Relaxed point defects in KLaCr2O8 (P21/c)

Each is one defect in a periodic cell, named by the atoms that it adds and removes. Nearby atoms may have rearranged, and its site needn't be the most stable one. Unless it was free, the lattice is the bulk crystal's, which may come from another functional.

P in place of one Cr atom (Cr15K8La8O64P, charge -1), loosely relaxed in r2SCAN:
96
Lattice="8.6992 -7.4896 -0.0174 -8.6992 -7.4896 0.0174 0.4866 -7.4896 -11.0414" pbc="T T T"
O -2.687 -17.322 -10.672
O 6.028 -17.316 -10.688
O 2.09 -16.884 -10.563
O 2.109 -9.402 -10.566
O -2.89 -14.517 -10.338
O 5.806 -14.514 -10.347
Cr 7.247 -13.739 -10.065
Cr -1.451 -13.731 -10.038
O 1.509 -19.716 -9.947
Cr -5.607 -12.471 -9.894
Cr 3.086 -12.453 -9.864
O 1.498 -12.226 -9.882
O -0.315 -14.776 -9.591
O -0.317 -7.294 -9.602
La -4.466 -16.198 -9.322
La 4.186 -16.221 -9.259
K -0.2 -10.084 -9.221
K -0.143 -17.586 -9.132
O -4.773 -11.239 -9.135
O 3.895 -11.214 -9.086
O -5.268 -13.792 -8.945
O 3.453 -13.77 -8.92
O -1.692 -12.576 -8.884
O 7.021 -12.575 -8.906
O 2.388 -8.854 -7.668
O 2.522 -16.437 -7.62
O -2.703 -10.01 -7.643
O 5.926 -10.02 -7.641
O -3.226 -14.949 -7.464
O 5.536 -14.935 -7.478
K 0.975 -13.955 -7.283
K 0.921 -6.198 -7.315
La -3.583 -12.397 -7.205
La 5.192 -12.44 -7.244
O 1.201 -18.502 -6.999
O 1.043 -11.065 -6.938
Cr -2.412 -16.181 -6.687
O -0.827 -15.951 -6.688
Cr -2.346 -8.688 -6.699
O -0.758 -8.455 -6.687
P 2.249 -17.533 -6.553
Cr 2.164 -10.002 -6.498
O -5.08 -10.779 -6.257
O 3.612 -10.771 -6.204
O -1.398 -13.138 -6.015
O -1.398 -5.648 -6.002
O 3.415 -13.559 -5.879
O -5.311 -13.623 -5.845
O 1.995 -16.864 -5.178
O -2.876 -8.883 -5.164
O 5.767 -8.876 -5.163
O 1.87 -9.333 -5.026
O -3.126 -11.697 -4.817
O 5.579 -11.684 -4.83
Cr -1.682 -12.477 -4.541
Cr -1.683 -4.985 -4.528
O 1.282 -13.964 -4.359
Cr 2.871 -13.745 -4.348
O 1.255 -6.51 -4.341
Cr 2.844 -6.288 -4.332
O -0.546 -11.427 -4.104
O -0.546 -3.947 -4.079
La -4.777 -10.01 -3.925
K -0.291 -16.188 -3.833
La 4 -10.005 -3.798
K -0.446 -8.65 -3.711
O -5.022 -7.487 -3.543
O 3.656 -7.52 -3.537
O -1.908 -13.632 -3.375
O 3.232 -12.418 -3.415
O -1.913 -6.144 -3.368
O 3.219 -4.961 -3.406
O -6.58 -9.876 -2.154
O 2.148 -9.873 -2.15
O -2.975 -8.674 -2.092
O 5.714 -8.682 -2.109
O 5.275 -11.246 -1.959
O -3.441 -11.246 -1.948
K 0.661 -12.374 -1.809
K 0.675 -4.885 -1.796
La -3.747 -6.278 -1.697
La 4.945 -6.265 -1.72
O 0.781 -15.163 -1.435
O 0.779 -7.668 -1.427
O -1.043 -10.251 -1.156
Cr -2.631 -10.012 -1.168
Cr 6.085 -10.006 -1.174
O -1.026 -2.746 -1.139
Cr -6.791 -8.731 -0.981
Cr 1.912 -8.718 -0.982
O -5.342 -7.963 -0.688
O 3.348 -7.939 -0.68
O -1.647 -13.079 -0.484
O -1.64 -5.576 -0.471
O -5.554 -5.179 -0.386
O 3.141 -5.146 -0.355

P in place of one Cr atom (Cr15K8La8O64P, atomic moments summing to 0.9 μB), loosely relaxed in r2SCAN:
96
Lattice="8.6992 -7.4896 -0.0174 -8.6992 -7.4896 0.0174 0.4866 -7.4896 -11.0414" pbc="T T T"
O -2.673 -17.318 -10.672
O 6.05 -17.322 -10.695
O 2.116 -9.413 -10.583
O 2.13 -16.869 -10.527
O 5.829 -14.511 -10.357
O -2.898 -14.519 -10.341
Cr 7.272 -13.729 -10.069
Cr -1.457 -13.736 -10.045
O 1.509 -19.687 -9.886
Cr -5.605 -12.45 -9.863
Cr 3.091 -12.473 -9.873
O 1.506 -12.24 -9.889
O -0.324 -14.783 -9.597
O -0.293 -7.288 -9.612
La -4.478 -16.205 -9.323
La 4.275 -16.211 -9.339
K -0.216 -17.564 -9.221
K -0.187 -10.092 -9.234
O -4.775 -11.219 -9.09
O 3.902 -11.235 -9.092
O -5.259 -13.775 -8.922
O 3.455 -13.8 -8.936
O -1.693 -12.581 -8.886
O 7.04 -12.576 -8.903
O 2.382 -8.861 -7.676
O 2.428 -16.462 -7.616
O -2.722 -10.023 -7.636
O 5.923 -10.023 -7.649
O -3.225 -14.95 -7.469
O 5.51 -14.956 -7.481
K 0.921 -13.872 -7.305
K 0.93 -6.32 -7.319
La -3.547 -12.42 -7.209
La 5.187 -12.448 -7.245
O 1.163 -18.454 -6.975
O 1.027 -11.059 -6.933
Cr -2.413 -16.187 -6.693
O -0.828 -15.957 -6.689
Cr -2.365 -8.702 -6.691
O -0.779 -8.464 -6.683
P 2.263 -17.505 -6.501
Cr 2.157 -10.005 -6.5
O 3.6 -10.782 -6.208
O -5.114 -10.747 -6.201
O -1.4 -13.138 -6.012
O -1.388 -5.641 -6.013
O -5.305 -13.598 -5.852
O 3.401 -13.58 -5.889
O 1.883 -16.851 -5.171
O -2.895 -8.892 -5.156
O 5.758 -8.881 -5.172
O 1.871 -9.327 -5.031
O -3.125 -11.688 -4.819
O 5.578 -11.688 -4.84
Cr -1.68 -12.472 -4.539
Cr -1.679 -4.979 -4.538
O 1.276 -13.985 -4.368
Cr 2.864 -13.762 -4.355
O 1.265 -6.487 -4.347
Cr 2.855 -6.275 -4.336
O -0.544 -11.424 -4.103
O -0.543 -3.934 -4.098
K -0.396 -16.138 -3.773
La -4.692 -10.02 -3.805
La 3.991 -10.012 -3.807
K -0.431 -8.631 -3.713
O -5.031 -7.517 -3.565
O 3.657 -7.513 -3.546
O -1.906 -13.625 -3.373
O -5.463 -12.438 -3.39
O 3.235 -12.442 -3.415
O -1.909 -6.135 -3.375
O -6.564 -9.871 -2.175
O 2.146 -9.884 -2.129
O -2.972 -8.685 -2.1
O 5.723 -8.688 -2.123
O 5.278 -11.249 -1.968
O -3.422 -11.247 -1.945
K 0.676 -12.375 -1.808
K 0.675 -4.887 -1.797
La -3.751 -6.271 -1.7
La 4.955 -6.269 -1.719
O 0.786 -15.164 -1.435
O 0.798 -7.672 -1.408
Cr -2.613 -10.01 -1.161
Cr 6.096 -10.013 -1.191
O -1.017 -2.751 -1.167
O -1.026 -10.237 -1.142
Cr -6.784 -8.731 -0.992
Cr 1.926 -8.725 -0.967
O -5.338 -7.96 -0.696
O 3.378 -7.956 -0.69
O -1.628 -13.061 -0.483
O -1.647 -5.58 -0.477
O -5.559 -5.155 -0.356
O 3.149 -5.161 -0.364

P in place of one Cr atom (Cr31K16La16O128P, charge +1), loosely relaxed in r2SCAN:
192
Lattice="0 14.9791 0 -8.2126 7.4896 -11.024 -9.1858 7.4896 11.0587" pbc="T T T"
O -8.991 15.164 -9.6
O -8.993 22.662 -9.6
K -8.904 12.364 -9.199
K -8.892 19.866 -9.218
O -6.31 6.133 -7.658
O -6.219 13.522 -7.575
K -7.769 8.672 -7.303
K -7.76 16.09 -7.298
O -7.516 11.476 -6.971
O -7.671 18.912 -6.921
Cr -11.081 13.759 -6.673
O -9.494 13.982 -6.674
Cr -11.072 21.251 -6.672
O -9.485 21.482 -6.663
P -6.448 12.444 -6.507
Cr -6.536 19.963 -6.487
O -5.118 11.704 -6.223
O -5.094 19.186 -6.197
O -10.081 9.332 -5.99
O -10.083 16.809 -5.993
O -5.295 8.89 -5.862
O -5.299 16.38 -5.876
O -6.789 13.101 -5.164
O -11.611 13.584 -5.135
O -11.612 21.074 -5.138
O -6.824 20.641 -5.018
O -11.819 10.779 -4.808
O -11.812 18.266 -4.809
Cr -10.376 10.003 -4.519
Cr -10.37 17.487 -4.524
O -7.424 15.974 -4.354
O -7.425 8.497 -4.335
Cr -5.836 8.714 -4.329
Cr -5.836 16.198 -4.343
O -9.242 11.051 -4.077
O -9.232 18.536 -4.092
La -4.696 4.968 -3.794
La -13.396 12.462 -3.78
La -4.695 12.455 -3.795
K -9.086 13.819 -3.755
La -13.393 19.952 -3.779
K -9.142 21.335 -3.71
O -5.033 7.471 -3.552
O -5.035 14.952 -3.567
O -13.732 14.968 -3.537
O -13.733 22.457 -3.53
O -5.462 10.036 -3.392
O -10.593 16.337 -3.354
O -14.169 17.532 -3.388
O -5.465 17.519 -3.405
O -10.604 23.828 -3.354
O -14.169 25.02 -3.384
O -6.568 12.601 -2.162
O -2.985 6.296 -2.097
O -11.684 13.785 -2.085
O -2.983 13.786 -2.099
O -15.255 20.082 -2.102
O -6.556 20.084 -2.14
O -11.681 21.277 -2.084
O -15.256 27.575 -2.119
O -3.423 3.731 -1.949
O -12.122 11.223 -1.933
O -3.42 11.222 -1.946
O -12.12 18.712 -1.934
K -8.019 10.098 -1.78
K -8.019 17.589 -1.787
La -3.756 8.717 -1.696
La -12.449 16.2 -1.698
La -3.755 16.206 -1.708
La -12.454 23.7 -1.69
O -7.918 7.304 -1.408
O -7.919 14.798 -1.41
O -1.029 4.743 -1.153
Cr -2.616 4.969 -1.163
O -1.025 12.237 -1.154
Cr -11.312 12.461 -1.151
Cr -2.612 12.461 -1.164
Cr -11.309 19.95 -1.154
O -9.725 12.233 -1.139
O -9.722 19.725 -1.149
Cr -6.782 6.255 -0.97
Cr -6.785 13.747 -0.981
Cr -15.478 13.746 -0.948
Cr -15.478 21.237 -0.938
O -5.341 7.034 -0.679
O -14.036 14.523 -0.661
O -5.342 14.521 -0.693
O -14.035 22.015 -0.659
O -1.631 1.914 -0.482
O -10.325 9.407 -0.466
O -1.624 9.401 -0.481
O -10.33 16.9 -0.466
O -5.546 9.839 -0.353
O -5.545 17.324 -0.355
O -14.249 17.317 -0.345
O -14.245 24.811 -0.332
O -3.157 5.144 0.37
O -11.852 12.64 0.384
O -3.151 12.637 0.37
O -11.842 20.126 0.383
O -7.073 13.062 0.484
O -15.761 20.566 0.538
O -7.073 20.557 0.498
O -15.767 28.046 0.521
O -3.356 7.947 0.699
O -12.061 15.441 0.711
O -3.36 15.436 0.692
O -12.054 22.932 0.714
Cr -1.913 8.724 0.988
Cr -10.621 16.223 1.003
Cr -1.919 16.217 0.988
Cr -10.612 23.711 1.003
Cr -6.085 10.015 1.182
O -7.672 10.242 1.172
Cr -14.776 17.505 1.192
Cr -6.085 17.501 1.179
O -16.363 17.742 1.188
O -7.672 17.727 1.169
Cr -14.783 24.985 1.203
O -16.369 25.213 1.194
O -9.484 15.175 1.44
O -9.477 22.662 1.44
La -4.945 6.266 1.722
La -13.639 13.756 1.74
La -4.94 13.755 1.718
La -13.619 21.245 1.736
K -9.381 12.38 1.82
K -9.375 19.863 1.814
O -5.275 11.252 1.966
O -13.957 18.744 1.958
O -5.278 18.737 1.965
O -13.974 26.224 1.985
O -5.716 8.689 2.115
O -14.413 16.185 2.132
O -5.714 16.175 2.114
O -14.416 23.657 2.137
O -2.15 2.389 2.155
O -10.839 9.881 2.174
O -2.14 9.875 2.157
O -10.851 17.372 2.172
O -3.243 4.943 3.42
O -6.801 6.131 3.384
O -11.934 12.442 3.437
O -3.227 12.434 3.42
O -6.794 13.621 3.381
O -11.923 19.932 3.432
O -3.68 7.506 3.57
O -12.374 15.003 3.591
O -3.67 14.997 3.567
O -12.366 22.491 3.598
K -8.254 8.635 3.739
K -8.261 16.12 3.741
La -4.001 10.012 3.812
La -12.718 17.523 3.833
La -4.005 17.502 3.817
La -12.698 25 3.83
O -8.159 11.426 4.121
O -8.168 18.914 4.121
Cr -11.564 13.767 4.373
O -9.977 13.994 4.382
Cr -11.555 21.253 4.374
O -9.968 21.482 4.38
Cr -7.022 12.474 4.554
Cr -7.029 19.961 4.555
O -5.58 11.694 4.844
O -5.588 19.181 4.844
O -10.573 9.325 5.053
O -10.582 16.823 5.053
O -5.788 8.892 5.17
O -5.789 16.378 5.174
O -12.104 13.588 5.907
O -12.09 21.067 5.907
O -7.307 13.152 6.023
O -7.315 20.641 6.023
O -12.303 10.781 6.233
O -12.307 18.282 6.232
Cr -10.861 10.002 6.522
Cr -10.865 17.498 6.521
O -7.915 8.49 6.696
Cr -6.328 8.716 6.704
O -7.916 15.978 6.702
Cr -6.328 16.204 6.709
O -9.726 11.051 6.957
O -9.726 18.543 6.954
K -9.628 13.845 7.34
K -9.623 21.336 7.346
O -11.098 16.347 7.689
O -11.089 23.831 7.691
K -8.511 10.096 9.251
K -8.503 17.594 9.258
O -8.401 7.306 9.642
O -8.4 14.797 9.647
